Relaxed structures from a DFT study of NH3 adsorbed on Mo(110) precovered with 7.1 NH per nm²

They can include metastable forms and reference structures, such as a clean host or a free molecule. Learned potentials proposed many of the starting structures, and made any amorphous part.

A slab (H11Mo64N9), relaxed in rev-vdW-DF2 with the first 32 atoms held:
84
Lattice="10.9074 0 0 -3.6358 10.2836 0 0 0 22.5" pbc="T T F"
Mo 0 0 6
Mo 2.727 0 6
Mo 5.454 0 6
Mo 8.181 0 6
Mo -0.909 2.571 6
Mo 1.818 2.571 6
Mo 4.545 2.571 6
Mo 7.272 2.571 6
Mo -1.818 5.142 6
Mo 0.909 5.142 6
Mo 3.636 5.142 6
Mo 6.363 5.142 6
Mo -2.727 7.713 6
Mo 0 7.713 6
Mo 2.727 7.713 6
Mo 5.454 7.713 6
Mo 0.909 1.285 8.226
Mo 3.636 1.285 8.226
Mo 6.363 1.285 8.226
Mo 9.089 1.285 8.226
Mo 0 3.856 8.226
Mo 2.727 3.856 8.226
Mo 5.454 3.856 8.226
Mo 8.181 3.856 8.226
Mo -0.909 6.427 8.226
Mo 1.818 6.427 8.226
Mo 4.545 6.427 8.226
Mo 7.272 6.427 8.226
Mo -1.818 8.998 8.226
Mo 0.909 8.998 8.226
Mo 3.636 8.998 8.226
Mo 6.363 8.998 8.226
Mo 4.569 2.572 10.418
Mo 7.266 2.575 10.399
Mo 6.369 5.119 10.418
Mo 0.892 5.155 10.446
Mo -0.002 7.714 10.388
Mo 2.708 7.724 10.446
Mo -0.001 0.001 10.499
Mo 2.749 0.009 10.463
Mo 5.458 0.011 10.458
Mo 8.156 0.016 10.453
Mo 1.811 2.581 10.513
Mo 9.976 2.589 10.453
Mo 3.626 5.149 10.503
Mo 9.081 5.134 10.458
Mo 5.442 7.716 10.513
Mo 8.18 7.688 10.463
Mo 0.885 1.301 12.639
Mo 6.304 1.423 12.603
Mo 2.786 3.771 12.597
Mo 8.032 3.866 12.603
Mo 4.645 6.401 12.597
Mo -0.844 6.526 12.598
Mo 0.838 8.904 12.598
Mo 6.34 9.016 12.639
Mo 3.609 1.214 12.742
Mo 9.025 1.331 12.734
Mo 1.804 6.437 12.719
Mo 7.33 6.477 12.741
Mo -1.818 8.998 12.734
Mo -0.074 3.917 12.779
Mo 5.431 3.872 12.757
Mo 3.554 9.048 12.779
N -1.753 5.125 13.838
N 1.855 10.229 13.838
N 1.527 4.715 13.934
N 3.335 7.272 13.934
N 2.154 0.373 14
N -0.412 2.202 13.967
N 7.638 8.128 13.999
N 5.058 9.938 13.967
H -1.766 5.162 14.864
H 1.816 10.229 14.864
H 2.11 0.363 15.025
H -0.41 2.168 14.995
H 1.526 4.751 14.961
H 3.3 7.263 14.961
H 7.632 8.173 15.025
H 5.09 9.948 14.995
N 5.285 3.976 15.053
H 6.076 3.447 15.437
H 4.41 3.552 15.377
H 5.344 4.947 15.376

A slab (H11Mo64N9), relaxed in rev-vdW-DF2 with the first 32 atoms held:
84
Lattice="10.9074 0 0 -3.6358 10.2836 0 0 0 22.5" pbc="T T F"
Mo 0 0 6
Mo 2.727 0 6
Mo 5.454 0 6
Mo 8.181 0 6
Mo -0.909 2.571 6
Mo 1.818 2.571 6
Mo 4.545 2.571 6
Mo 7.272 2.571 6
Mo -1.818 5.142 6
Mo 0.909 5.142 6
Mo 3.636 5.142 6
Mo 6.363 5.142 6
Mo -2.727 7.713 6
Mo 0 7.713 6
Mo 2.727 7.713 6
Mo 5.454 7.713 6
Mo 0.909 1.285 8.226
Mo 3.636 1.285 8.226
Mo 6.363 1.285 8.226
Mo 9.089 1.285 8.226
Mo 0 3.856 8.226
Mo 2.727 3.856 8.226
Mo 5.454 3.856 8.226
Mo 8.181 3.856 8.226
Mo -0.909 6.427 8.226
Mo 1.818 6.427 8.226
Mo 4.545 6.427 8.226
Mo 7.272 6.427 8.226
Mo -1.818 8.998 8.226
Mo 0.909 8.998 8.226
Mo 3.636 8.998 8.226
Mo 6.363 8.998 8.226
Mo 1.814 2.567 10.445
Mo 0.898 5.136 10.441
Mo 3.617 5.155 10.39
Mo 5.47 7.709 10.435
Mo 8.167 7.723 10.437
Mo -3.625 10.276 10.372
Mo 2.721 0.005 10.46
Mo 5.428 0.017 10.512
Mo 8.165 0.013 10.477
Mo 4.532 2.581 10.48
Mo 7.247 2.606 10.504
Mo 9.99 2.585 10.467
Mo 6.351 5.158 10.47
Mo 9.06 5.167 10.486
Mo -0.027 7.72 10.486
Mo 2.713 7.722 10.465
Mo 9.128 1.243 12.617
Mo 0.79 1.268 12.613
Mo -0.033 3.857 12.643
Mo 2.651 4.032 12.607
Mo -0.902 6.351 12.588
Mo 4.374 6.417 12.608
Mo 6.376 9.098 12.611
Mo 8.155 3.788 12.734
Mo 5.317 3.928 12.732
Mo -1.838 9.047 12.712
Mo 3.733 8.972 12.659
Mo 1.002 9.107 12.688
Mo 6.353 1.304 12.787
Mo 3.509 1.426 12.783
Mo 1.768 6.468 12.752
Mo 7.175 6.453 12.766
N 1.824 2.576 13.845
N 5.526 7.65 13.841
N -2.157 7.328 13.912
N 7.893 2.123 13.978
N 4.985 2.281 13.999
N 6.823 4.778 13.964
N -0.408 9.946 13.951
N 2.465 9.857 13.995
H 1.762 2.603 14.869
H -2.183 7.343 14.94
H 5.493 7.685 14.866
H 7.873 2.155 15.003
H 4.97 2.336 15.025
H 6.756 4.736 14.989
N 1.589 6.737 15.019
H 2.417 9.947 15.019
H -0.419 9.984 14.978
H 0.612 6.826 15.318
H 2.111 7.567 15.32
H 1.994 5.905 15.459

A slab (H11Mo64N9), relaxed in rev-vdW-DF2 with the first 32 atoms held:
84
Lattice="10.9074 0 0 -3.6358 10.2836 0 0 0 22.5" pbc="T T F"
Mo 0 0 6
Mo 2.727 0 6
Mo 5.454 0 6
Mo 8.181 0 6
Mo -0.909 2.571 6
Mo 1.818 2.571 6
Mo 4.545 2.571 6
Mo 7.272 2.571 6
Mo -1.818 5.142 6
Mo 0.909 5.142 6
Mo 3.636 5.142 6
Mo 6.363 5.142 6
Mo -2.727 7.713 6
Mo 0 7.713 6
Mo 2.727 7.713 6
Mo 5.454 7.713 6
Mo 0.909 1.285 8.226
Mo 3.636 1.285 8.226
Mo 6.363 1.285 8.226
Mo 9.089 1.285 8.226
Mo 0 3.856 8.226
Mo 2.727 3.856 8.226
Mo 5.454 3.856 8.226
Mo 8.181 3.856 8.226
Mo -0.909 6.427 8.226
Mo 1.818 6.427 8.226
Mo 4.545 6.427 8.226
Mo 7.272 6.427 8.226
Mo -1.818 8.998 8.226
Mo 0.909 8.998 8.226
Mo 3.636 8.998 8.226
Mo 6.363 8.998 8.226
Mo 0.019 0.009 10.414
Mo 2.697 0.025 10.408
Mo 1.81 2.567 10.382
Mo 0.915 5.13 10.421
Mo 3.603 5.125 10.424
Mo 5.456 7.715 10.39
Mo 5.431 0.002 10.469
Mo 8.2 0.01 10.455
Mo -0.905 2.575 10.474
Mo 4.537 2.558 10.489
Mo 7.261 2.583 10.538
Mo 6.347 5.145 10.487
Mo 9.08 5.16 10.491
Mo -0.01 7.717 10.5
Mo 2.718 7.714 10.494
Mo 8.166 7.749 10.489
Mo 1.005 1.355 12.593
Mo 2.633 3.9 12.577
Mo -0.845 6.361 12.595
Mo 4.552 6.518 12.618
Mo 6.159 8.899 12.628
Mo 0.776 9.088 12.605
Mo 9.218 1.15 12.669
Mo 6.457 1.308 12.713
Mo 3.656 1.356 12.677
Mo 8.204 3.751 12.741
Mo -0.007 3.879 12.71
Mo -1.916 8.992 12.705
Mo 3.505 9.044 12.684
Mo 5.351 4.003 12.792
Mo 7.254 6.353 12.797
Mo 1.862 6.464 12.764
N -3.585 10.221 13.8
N 3.602 5.165 13.903
N -2.104 7.301 13.926
N 7.939 2.079 13.987
N 5.054 2.21 13.95
N 6.929 4.699 14.038
N 5.849 7.37 14.005
N 2.078 8.179 13.96
H -3.565 10.194 14.827
H 3.63 5.169 14.93
H 7.768 2.118 14.999
H 5.02 2.256 14.975
N -0.007 3.719 15.011
H -2.149 7.319 14.951
H 5.79 7.347 15.031
H 2.121 8.226 14.984
H 6.881 4.676 15.065
H -0.793 3.139 15.324
H 0.872 3.28 15.309
H -0.08 4.649 15.434

A slab (H11Mo64N9), relaxed in rev-vdW-DF2 with the first 32 atoms held:
84
Lattice="10.9074 0 0 -3.6358 10.2836 0 0 0 22.5" pbc="T T F"
Mo 0 0 6
Mo 2.727 0 6
Mo 5.454 0 6
Mo 8.181 0 6
Mo -0.909 2.571 6
Mo 1.818 2.571 6
Mo 4.545 2.571 6
Mo 7.272 2.571 6
Mo -1.818 5.142 6
Mo 0.909 5.142 6
Mo 3.636 5.142 6
Mo 6.363 5.142 6
Mo -2.727 7.713 6
Mo 0 7.713 6
Mo 2.727 7.713 6
Mo 5.454 7.713 6
Mo 0.909 1.285 8.226
Mo 3.636 1.285 8.226
Mo 6.363 1.285 8.226
Mo 9.089 1.285 8.226
Mo 0 3.856 8.226
Mo 2.727 3.856 8.226
Mo 5.454 3.856 8.226
Mo 8.181 3.856 8.226
Mo -0.909 6.427 8.226
Mo 1.818 6.427 8.226
Mo 4.545 6.427 8.226
Mo 7.272 6.427 8.226
Mo -1.818 8.998 8.226
Mo 0.909 8.998 8.226
Mo 3.636 8.998 8.226
Mo 6.363 8.998 8.226
Mo 5.458 0.008 10.398
Mo 8.165 0.013 10.448
Mo 4.556 2.568 10.417
Mo -1.812 5.149 10.398
Mo 0.902 5.152 10.417
Mo -2.71 7.703 10.448
Mo 0 0 10.513
Mo 2.74 0.005 10.457
Mo -0.909 2.585 10.457
Mo 1.816 2.568 10.481
Mo 7.277 2.565 10.462
Mo 3.635 5.141 10.508
Mo 6.373 5.115 10.469
Mo -0.007 7.715 10.462
Mo 2.698 7.713 10.469
Mo 5.448 7.705 10.505
Mo 6.197 1.256 12.635
Mo 2.734 3.865 12.63
Mo 8.271 3.947 12.611
Mo -0.881 6.261 12.636
Mo 6.362 8.998 12.645
Mo 0.964 9.114 12.611
Mo 0.888 1.255 12.654
Mo 3.609 1.264 12.659
Mo -0.012 3.824 12.657
Mo 5.538 3.846 12.708
Mo 4.542 6.423 12.654
Mo 7.322 6.441 12.727
Mo 1.781 6.504 12.707
Mo 3.632 9.049 12.727
Mo 8.974 1.299 12.77
Mo -1.767 8.894 12.77
N 7.283 2.575 13.828
N 0.001 7.725 13.828
N 2.233 0.373 13.962
N -0.393 2.23 13.961
N 5.849 5.5 13.967
N 3.236 7.348 13.966
N 7.633 8.082 14.003
N 5.075 9.891 14.003
H 7.274 2.601 14.855
N 2.782 3.956 14.945
H 0.029 7.726 14.855
H 2.251 0.327 14.988
H -0.439 2.234 14.987
H 5.951 5.52 14.989
H 3.221 7.446 14.989
H 7.591 8.084 15.03
H 5.091 9.851 15.03
H 3.405 4.717 15.236
H 3.134 3.075 15.332
H 1.842 4.139 15.311

A slab (H11Mo64N9), relaxed in rev-vdW-DF2 with the first 32 atoms held:
84
Lattice="10.9074 0 0 -3.6358 10.2836 0 0 0 22.5" pbc="T T F"
Mo 0 0 6
Mo 2.727 0 6
Mo 5.454 0 6
Mo 8.181 0 6
Mo -0.909 2.571 6
Mo 1.818 2.571 6
Mo 4.545 2.571 6
Mo 7.272 2.571 6
Mo -1.818 5.142 6
Mo 0.909 5.142 6
Mo 3.636 5.142 6
Mo 6.363 5.142 6
Mo -2.727 7.713 6
Mo 0 7.713 6
Mo 2.727 7.713 6
Mo 5.454 7.713 6
Mo 0.909 1.285 8.226
Mo 3.636 1.285 8.226
Mo 6.363 1.285 8.226
Mo 9.089 1.285 8.226
Mo 0 3.856 8.226
Mo 2.727 3.856 8.226
Mo 5.454 3.856 8.226
Mo 8.181 3.856 8.226
Mo -0.909 6.427 8.226
Mo 1.818 6.427 8.226
Mo 4.545 6.427 8.226
Mo 7.272 6.427 8.226
Mo -1.818 8.998 8.226
Mo 0.909 8.998 8.226
Mo 3.636 8.998 8.226
Mo 6.363 8.998 8.226
Mo 2.721 0.021 10.437
Mo 4.517 2.59 10.373
Mo 0.95 5.113 10.416
Mo 6.34 5.141 10.437
Mo -2.703 7.696 10.391
Mo 5.466 0.001 10.479
Mo 10.004 2.535 10.465
Mo 1.818 2.587 10.473
Mo 7.275 2.559 10.479
Mo -1.78 5.107 10.494
Mo 3.621 5.137 10.473
Mo 0.045 7.689 10.494
Mo 2.763 7.72 10.465
Mo 5.465 7.7 10.496
Mo -3.62 10.277 10.496
Mo 4.576 10.262 10.479
Mo 3.655 1.346 12.593
Mo 6.275 1.347 12.61
Mo 5.402 3.819 12.594
Mo -0.76 6.322 12.61
Mo 7.489 6.441 12.625
Mo -1.758 8.789 12.625
Mo 0.958 1.105 12.72
Mo -0.108 3.59 12.698
Mo 8.082 3.885 12.656
Mo 2.581 3.96 12.735
Mo 4.731 6.441 12.721
Mo 2.033 6.618 12.698
Mo 6.482 8.914 12.74
Mo 0.849 9.082 12.657
Mo 9.03 1.234 12.811
Mo 3.665 9.072 12.811
N 0.848 5.185 13.726
N 2.657 0.013 13.837
N 6.33 5.202 13.837
N 10.446 0.283 14.002
N 7.5 0.481 14.024
N 9.324 2.968 14.014
N 5.033 8.054 14.002
N 2.128 8.216 14.014
H 0.796 5.222 14.756
H 6.391 5.193 14.861
H -0.952 10.243 14.861
H 10.46 0.214 15.026
H 7.468 0.504 15.05
H 9.309 2.959 15.041
N 3.07 3.62 14.981
H 5.102 8.065 15.026
H 2.132 8.234 15.041
H 3.906 3.033 15.108
H 2.275 3.157 15.436
H 3.243 4.53 15.424

A slab (H8Mo64N8), relaxed in rev-vdW-DF2 with the first 32 atoms held:
80
Lattice="10.9074 0 0 -3.6358 10.2836 0 0 0 22.5" pbc="T T F"
Mo 0 0 6
Mo 2.727 0 6
Mo 5.454 0 6
Mo 8.181 0 6
Mo -0.909 2.571 6
Mo 1.818 2.571 6
Mo 4.545 2.571 6
Mo 7.272 2.571 6
Mo -1.818 5.142 6
Mo 0.909 5.142 6
Mo 3.636 5.142 6
Mo 6.363 5.142 6
Mo -2.727 7.713 6
Mo 0 7.713 6
Mo 2.727 7.713 6
Mo 5.454 7.713 6
Mo 0.909 1.285 8.226
Mo 3.636 1.285 8.226
Mo 6.363 1.285 8.226
Mo 9.089 1.285 8.226
Mo 0 3.856 8.226
Mo 2.727 3.856 8.226
Mo 5.454 3.856 8.226
Mo 8.181 3.856 8.226
Mo -0.909 6.427 8.226
Mo 1.818 6.427 8.226
Mo 4.545 6.427 8.226
Mo 7.272 6.427 8.226
Mo -1.818 8.998 8.226
Mo 0.909 8.998 8.226
Mo 3.636 8.998 8.226
Mo 6.363 8.998 8.226
Mo 2.723 0.02 10.438
Mo 4.522 2.587 10.376
Mo 0.939 5.12 10.403
Mo 6.342 5.139 10.438
Mo -2.701 7.695 10.39
Mo 5.459 0.006 10.487
Mo 10.003 2.537 10.467
Mo 1.818 2.584 10.473
Mo 7.268 2.564 10.487
Mo -1.781 5.107 10.497
Mo 3.623 5.138 10.473
Mo 0.044 7.689 10.497
Mo 2.761 7.72 10.467
Mo 5.466 7.701 10.489
Mo -3.621 10.276 10.488
Mo 4.575 10.262 10.476
Mo 6.276 1.347 12.606
Mo 3.651 1.384 12.635
Mo 5.366 3.81 12.636
Mo 2.604 3.943 12.624
Mo -0.748 6.314 12.615
Mo 7.493 6.446 12.627
Mo -1.761 8.783 12.627
Mo 0.97 1.107 12.714
Mo -0.113 3.593 12.697
Mo 8.072 3.89 12.66
Mo 4.733 6.429 12.715
Mo 2.028 6.622 12.697
Mo 6.48 8.915 12.732
Mo 0.842 9.089 12.66
Mo 9.033 1.229 12.807
Mo 3.67 9.07 12.807
N 0.911 5.141 13.711
N 6.36 5.184 13.828
N -0.953 10.274 13.828
N 10.456 0.281 13.988
N 7.5 0.481 14.019
N 9.326 2.963 14.009
N 5.038 8.045 13.988
N 2.133 8.217 14.009
H 0.901 5.147 14.741
H 6.377 5.176 14.855
H -0.941 10.261 14.854
H 10.495 0.224 15.012
H 7.452 0.515 15.043
H 9.32 2.95 15.036
H 5.105 8.028 15.013
H 2.144 8.227 15.036
